Relaxed surfaces of CaThGd2As4 (P2/m)

Miller indices refer to the conventional cell with roughly a = 7.3 Å, b = 4.2 Å, c = 7.3 Å, beta = 109.5°. A slab's termination, or an adsorbate's site, needn't be the most stable one. Unless it was free, the lattice is the bulk crystal's, which may come from another functional.

A (111) slab (16 As, 4 Ca, 8 Gd and 4 Th atoms, net moment 56 μB), relaxed in r2SCAN+rVV10:
32
Lattice="8.3665 0 0 0.0486 8.4002 0 0 0 24.6029" pbc="T T F"
As 8.38 8.363 7.683
As 4.253 4.224 7.777
Ca 2.098 2.099 7.92
Th 6.323 2.1 7.881
As 8.374 4.221 7.895
Gd 2.11 6.289 7.928
As 4.268 8.373 7.869
Gd 6.334 6.292 7.992
Ca 0.001 0.003 10.78
Th 4.173 0.005 10.804
As 6.28 2.125 10.793
Gd 0.026 4.194 10.813
Gd 4.199 4.194 10.791
As 2.132 6.273 10.8
As 6.285 6.275 10.832
As 2.124 2.123 10.89
As 4.175 4.182 13.713
As 0.015 0.031 13.771
As 4.168 0.033 13.803
Gd 2.101 2.112 13.812
Gd 6.274 2.111 13.79
As 8.386 4.181 13.81
Th 2.127 6.3 13.799
Ca 6.298 6.303 13.823
Gd 8.332 0.014 16.611
Gd 4.19 0.017 16.675
As 6.292 2.085 16.708
Ca 4.201 4.207 16.683
Th 8.343 4.206 16.722
As 2.08 6.333 16.734
As 2.046 2.082 16.826
As 6.335 6.342 16.92

A (10-1) slab (8 As, 2 Ca, 4 Gd and 2 Th atoms, net moment 28 μB), relaxed in r2SCAN+rVV10 with the first 8 atoms held:
16
Lattice="4.2068 0 0 0 8.4016 0 0 0 24.5091" pbc="T T F"
Gd 0 0.034 10.788
As 2.103 2.088 10.788
Ca 0 4.235 10.788
As 2.103 6.381 10.787
As 0 0.034 13.721
Th 2.103 2.151 13.743
Gd 2.103 6.352 13.743
As 0 4.268 13.765
As 0 4.224 7.699
As 0 0.027 7.767
Gd 2.103 2.137 7.983
Th 2.103 6.31 7.965
Gd 0 4.293 16.643
As 2.103 6.298 16.645
Ca 0 0.04 16.699
As 2.103 2.237 16.661
